Relaxed structures: Im-3m Ta(100) on I41/a CaZnF4(001)

5 cells of Ta(100) on 2 of CaZnF4(001), with [012] along [110]; the film is strained by +0.6% and +0.6% in the plane and −0.8% along its normal. The learned potential PET-MAD placed the film on the substrate, for up to three pairs of terminations. DFT then relaxed up to 6 Å on each side of the interface, with the rest of the substrate held and the rest of the film rigid, and the same atoms of each slab alone.

The interface (Ca14F56Ta35Zn14), relaxed in r2SCAN+rVV10:
119
Lattice="5.2394 5.2394 0 -5.2394 5.2394 0 0 0 43.2" pbc="T T F"
F 1.107 1.304 6.635
F -1.109 3.938 6.635
F 1.107 6.543 6.635
F -1.109 9.178 6.635
Zn -0.002 0.001 7.441
Zn -0.002 5.24 7.441
Ca -2.621 2.621 7.643
Ca 2.618 2.621 7.643
F -3.89 4.298 8.486
F 1.35 4.298 8.486
F -1.355 6.181 8.484
F 3.884 6.181 8.484
F 1.386 1.712 9.395
F -1.389 3.537 9.393
F 1.386 6.951 9.395
F -1.389 8.777 9.393
Ca -2.622 5.242 10.298
Ca 2.618 5.242 10.298
Zn -0.002 2.623 10.354
Zn -0.002 7.862 10.354
F -0.949 1.244 11.305
F 0.95 3.996 11.304
F -0.949 6.483 11.305
F 0.95 9.235 11.304
F -1.665 3.968 12.07
F 3.575 3.968 12.07
F -3.575 6.511 12.07
F 1.665 6.511 12.07
Ca 0 0 13.069
Zn -2.62 2.62 13.069
Zn 2.62 2.62 13.069
Ca 0 5.239 13.069
F -1.271 1.665 14.067
F 1.271 3.575 14.067
F -1.271 6.904 14.067
F 1.271 8.814 14.067
F -1.271 4.285 14.801
F 3.968 4.285 14.801
F -3.968 6.194 14.801
F 1.271 6.194 14.801
Ca 0 2.62 15.799
Zn -2.62 5.239 15.799
Zn 2.62 5.239 15.799
Ca 0 7.859 15.799
F -3.575 3.891 16.797
F 1.665 3.891 16.797
F -1.665 6.588 16.797
F 3.575 6.588 16.797
F 0.955 1.348 17.531
F -0.955 3.891 17.531
F 0.955 6.588 17.531
F -0.955 9.13 17.531
Zn 0 0 18.529
Ca -2.62 2.62 18.529
Ca 2.62 2.62 18.529
Zn 0 5.239 18.529
F -3.891 4.285 19.528
F 1.348 4.285 19.528
F -1.348 6.194 19.528
F 3.891 6.194 19.528
F -1.342 3.616 20.225
F -1.361 8.86 20.213
F 1.432 1.609 20.264
F 1.348 6.965 20.318
Zn 0.072 2.656 21.07
Zn 0.055 8.072 21.232
Ca 2.588 5.323 21.304
Ca -2.471 5.238 21.374
F -0.942 1.403 22.106
F 0.961 3.949 22.165
F -0.807 6.667 22.327
F 1.015 9.368 22.276
F 3.742 4.055 22.807
F -3.358 6.619 23.036
F -1.703 3.972 23.245
F 1.79 6.301 23.298
Ca 0.023 0.379 23.773
Zn -1.877 7.677 23.802
Ca 0.293 4.711 24.145
Zn 2.503 7.869 24.621
F -0.099 2.411 24.865
F 2.251 3.58 24.985
F -1.276 6.211 24.993
F -0.252 9.135 25.085
Ta -0.749 2.539 26.877
Ta -1.761 5.483 26.978
Ta 0.512 9.49 26.99
Ta 2.53 3.465 27.082
Ta 1.696 6.76 27.088
Ta 0.441 4.527 28.415
Ta -3.809 6.587 28.419
Ta 3.658 5.532 28.468
Ta -0.619 7.603 28.503
Ta -2.671 3.478 28.635
Ta -0.562 2.392 30.14
Ta 2.521 3.442 30.114
Ta -1.639 5.548 30.13
Ta 0.43 9.736 30.146
Ta 1.485 6.568 30.156
Ta -2.702 3.422 31.825
Ta 0.441 4.47 31.825
Ta 3.585 5.518 31.825
Ta -3.75 6.566 31.825
Ta -0.607 7.613 31.825
Ta -0.609 2.372 33.49
Ta 2.535 3.42 33.49
Ta -1.657 5.515 33.49
Ta 1.487 6.563 33.49
Ta 0.439 9.707 33.49
Ta -2.705 3.416 35.15
Ta 0.438 4.464 35.15
Ta 3.582 5.512 35.15
Ta -3.753 6.56 35.15
Ta -0.61 7.608 35.15
Ta -0.609 2.367 36.573
Ta 2.534 3.415 36.573
Ta -1.657 5.511 36.573
Ta 1.486 6.559 36.573
Ta 0.438 9.702 36.573

The strained slab of Im-3m Ta(100) alone (Ta35), relaxed in r2SCAN+rVV10:
35
Lattice="5.2394 5.2394 0 -5.2394 5.2394 0 0 0 23.04" pbc="T T F"
Ta -0.573 2.417 6.761
Ta 2.571 3.465 6.761
Ta -1.621 5.562 6.761
Ta 1.522 6.609 6.761
Ta 0.475 9.753 6.761
Ta -2.668 3.465 8.166
Ta 0.475 4.513 8.166
Ta 3.619 5.561 8.166
Ta -3.716 6.609 8.166
Ta -0.573 7.657 8.166
Ta -0.572 2.418 9.803
Ta 2.571 3.465 9.803
Ta -1.62 5.561 9.803
Ta 1.524 6.609 9.803
Ta 0.476 9.753 9.803
Ta -2.668 3.465 11.516
Ta 0.476 4.513 11.516
Ta 3.62 5.56 11.516
Ta -3.716 6.608 11.516
Ta -0.572 7.656 11.516
Ta -0.574 2.415 13.182
Ta 2.57 3.463 13.182
Ta -1.622 5.558 13.182
Ta 1.522 6.606 13.182
Ta 0.474 9.75 13.182
Ta -2.671 3.459 14.841
Ta 0.473 4.507 14.841
Ta 3.616 5.555 14.841
Ta -3.719 6.603 14.841
Ta -0.575 7.651 14.841
Ta -0.575 2.41 16.264
Ta 2.569 3.458 16.264
Ta -1.623 5.554 16.264
Ta 1.521 6.601 16.264
Ta 0.473 9.745 16.264
